Relaxed structures: P-6m2 WC(11-20) on P42/mbc SeO2(100)

3 cells of WC(11-20) on 1 of SeO2(100), with [1-100] along [001]; the film is strained by +0.5% and −3.0% in the plane and +0.8% along its normal. The learned potential PET-MAD placed the film on the substrate, for up to three pairs of terminations. DFT then relaxed up to 6 Å on each side of the interface, with the rest of the substrate held and the rest of the film rigid, and the same atoms of each slab alone.

The interface (24 C, 40 O, 20 Se and 24 W atoms), relaxed in r2SCAN+rVV10:
108
Lattice="5.0592 0 0 0 8.2437 0 0 0 48" pbc="T T F"
O 5.044 2.524 7.376
Se 5.049 2.302 8.949
O 1.252 0.961 9.135
O 3.795 0.953 9.149
O 2.537 3.682 9.308
Se 2.529 5.262 9.666
Se 2.516 1.067 10.372
O 2.512 7.723 10.832
O 1.21 5.241 10.875
O 3.812 5.259 10.92
Se 5.05 6.588 11.056
O 5.055 1.466 11.72
O 0.01 6.756 12.666
Se 5.058 1.723 13.323
O 1.27 3.013 13.384
O 3.791 3.016 13.386
O 2.53 0.502 13.672
Se 2.53 7.13 13.956
Se 2.53 3.008 14.674
O 2.53 4.624 14.959
O 1.265 7.114 15.246
O 3.794 7.114 15.246
Se 0 5.824 15.262
O 0 2.704 15.874
O 0 5.539 16.879
O 1.265 1.13 17.506
O 3.794 1.13 17.506
Se 0 2.42 17.49
O 2.53 3.619 17.794
Se 2.53 5.236 18.078
Se 2.53 1.114 18.796
O 2.53 7.741 19.081
O 1.265 5.252 19.368
O 3.794 5.252 19.368
Se 0 6.542 19.384
O 0 1.418 19.996
O 0 6.826 21.001
Se 0 1.702 21.612
O 1.265 2.992 21.628
O 3.794 2.992 21.628
O 2.53 0.502 21.916
Se 2.53 7.13 22.2
Se 2.53 3.008 22.918
O 2.536 4.629 23.164
Se 5.044 5.846 23.464
O 1.259 7.106 23.469
O 3.782 7.111 23.507
O 4.805 2.297 24.243
O 0 5.528 25.081
O 0.641 0.325 25.827
Se 0.071 1.861 25.826
O 2.176 3.717 25.841
Se 2.238 5.29 26.057
O 3.328 1.462 26.366
O 3.595 5.201 27.386
O 1.139 5.471 27.52
Se 4.765 6.496 27.458
Se 2.692 1.519 27.997
O 3.213 8.088 28.371
O 4.748 6.403 29.214
W 3.588 2.373 30.441
W 3.64 7.835 30.358
C 2.102 3.727 30.542
W 3.653 5.066 30.462
C 2.08 0.991 30.585
C 2.163 6.467 30.606
C 4.495 0.95 31.832
W 1.155 2.344 31.848
C 4.521 3.721 31.86
W 1.176 5.089 31.863
C 4.537 6.477 31.867
W 1.178 7.841 31.855
C 1.991 0.969 33.33
W 3.671 2.339 33.333
C 1.993 3.712 33.332
W 3.684 5.087 33.329
C 2.003 6.466 33.332
W 3.684 7.839 33.331
C 4.528 0.967 34.791
W 1.143 2.341 34.786
C 4.525 3.715 34.791
W 1.148 5.089 34.788
C 4.527 6.462 34.791
W 1.147 7.837 34.786
C 1.989 0.967 36.244
W 3.679 2.342 36.244
C 1.989 3.714 36.244
W 3.679 5.09 36.244
C 1.989 6.462 36.244
W 3.679 7.838 36.244
C 4.519 0.966 37.7
W 1.157 2.342 37.702
C 4.519 3.714 37.7
W 1.157 5.089 37.702
C 4.519 6.461 37.7
W 1.157 7.837 37.702
C 2.001 0.965 39.18
W 3.689 2.342 39.204
C 2.001 3.713 39.18
W 3.689 5.09 39.204
C 2.001 6.461 39.18
W 3.689 7.838 39.204
C 4.64 0.965 40.481
W 1.06 2.341 40.532
C 4.64 3.712 40.481
W 1.06 5.089 40.532
C 4.64 6.46 40.481
W 1.06 7.837 40.532

The strained slab of P-6m2 WC(11-20) alone (24 C and 24 W atoms), relaxed in r2SCAN+rVV10:
48
Lattice="5.0592 0 0 0 8.2437 0 0 0 24" pbc="T T F"
C 2.132 0.938 7.041
W 3.617 2.312 6.99
C 2.132 3.686 7.041
W 3.617 5.06 6.99
C 2.132 6.434 7.041
W 3.617 7.808 6.99
W 1.173 2.312 8.347
W 1.173 5.06 8.347
W 1.173 7.808 8.347
C 4.551 0.938 8.358
C 4.551 3.686 8.358
C 4.551 6.434 8.358
C 2.008 0.938 9.82
W 3.701 2.312 9.826
C 2.008 3.686 9.82
W 3.701 5.06 9.826
C 2.008 6.434 9.82
W 3.701 7.808 9.826
C 4.543 0.938 11.284
W 1.165 2.312 11.279
C 4.543 3.686 11.284
W 1.165 5.06 11.279
C 4.543 6.434 11.284
W 1.165 7.808 11.279
C 2.007 0.937 12.738
W 3.697 2.312 12.738
C 2.007 3.685 12.738
W 3.697 5.06 12.738
C 2.007 6.433 12.738
W 3.697 7.808 12.738
C 4.537 0.936 14.193
W 1.175 2.312 14.196
C 4.537 3.684 14.193
W 1.175 5.06 14.196
C 4.537 6.432 14.193
W 1.175 7.808 14.196
C 2.019 0.935 15.673
W 3.707 2.313 15.697
C 2.019 3.683 15.673
W 3.707 5.061 15.697
C 2.019 6.431 15.673
W 3.707 7.809 15.697
C 4.658 0.935 16.974
W 1.078 2.312 17.026
C 4.658 3.683 16.974
W 1.078 5.059 17.026
C 4.658 6.431 16.974
W 1.078 7.807 17.026
